Relaxed crystal structures

Zr2NbC2 (C2/m), relaxed in r2SCAN:
{"group": "C2/m", "cell": {"a": 10.424, "b": 4.762, "c": 6.457, "beta": 112.07}, "sites": [["Zr", "4i", 0.0146, 0, 0.2503], ["Zr", "4i", 0.3314, 0, 0.9118], ["Nb", "4i", 0.3471, 0, 0.4027], ["C", "4i", 0.1695, 0, 0.0882], ["C", "4i", 0.4986, 0, 0.7408]]}

Nb3Ga2 (P4/mbm), relaxed in r2SCAN:
{"group": "P4/mbm", "cell": {"a": 6.904, "c": 3.511}, "sites": [["Nb", "2a", 0, 0, 0], ["Nb", "4h", 0.1758, 0.6758, 0.5], ["Ga", "4g", 0.3746, 0.8746, 0]]}

Ta2NbB2 (P4/mbm), relaxed in r2SCAN:
{"group": "P4/mbm", "cell": {"a": 6.195, "c": 3.279}, "sites": [["Ta", "4g", 0.178, 0.678, 0], ["Nb", "2b", 0, 0, 0.5], ["B", "4h", 0.3932, 0.8932, 0.5]]}

Nb7B4C4 (Immm), relaxed in r2SCAN:
{"group": "Immm", "cell": {"a": 3.148, "b": 3.225, "c": 32.293}, "sites": [["Nb", "2a", 0, 0, 0], ["Nb", "4j", 0.5, 0, 0.0816], ["Nb", "4j", 0.5, 0, 0.2142], ["Nb", "4j", 0.5, 0, 0.3527], ["B", "4i", 0, 0, 0.4717], ["B", "4j", 0.5, 0, 0.4424], ["C", "4j", 0.5, 0, 0.1473], ["C", "4j", 0.5, 0, 0.2848]]}

Nb3BeC (Cmcm), relaxed in r2SCAN:
{"group": "Cmcm", "cell": {"a": 3.207, "b": 10.471, "c": 8.21}, "sites": [["Nb", "4c", 0, 0.0645, 0.25], ["Nb", "8f", 0, 0.3643, 0.0592], ["Be", "4c", 0, 0.7428, 0.25], ["C", "4a", 0, 0, 0]]}

Zr3NbC (C2/m), relaxed in r2SCAN:
{"group": "C2/m", "cell": {"a": 10.637, "b": 4.768, "c": 7.853, "beta": 111.18}, "sites": [["Zr", "4i", 0.0989, 0, 0.206], ["Zr", "4i", 0.1513, 0, 0.6497], ["Zr", "4i", 0.3592, 0, 0.077], ["Nb", "4i", 0.3887, 0, 0.5337], ["C", "4i", 0.1307, 0, 0.9335]]}
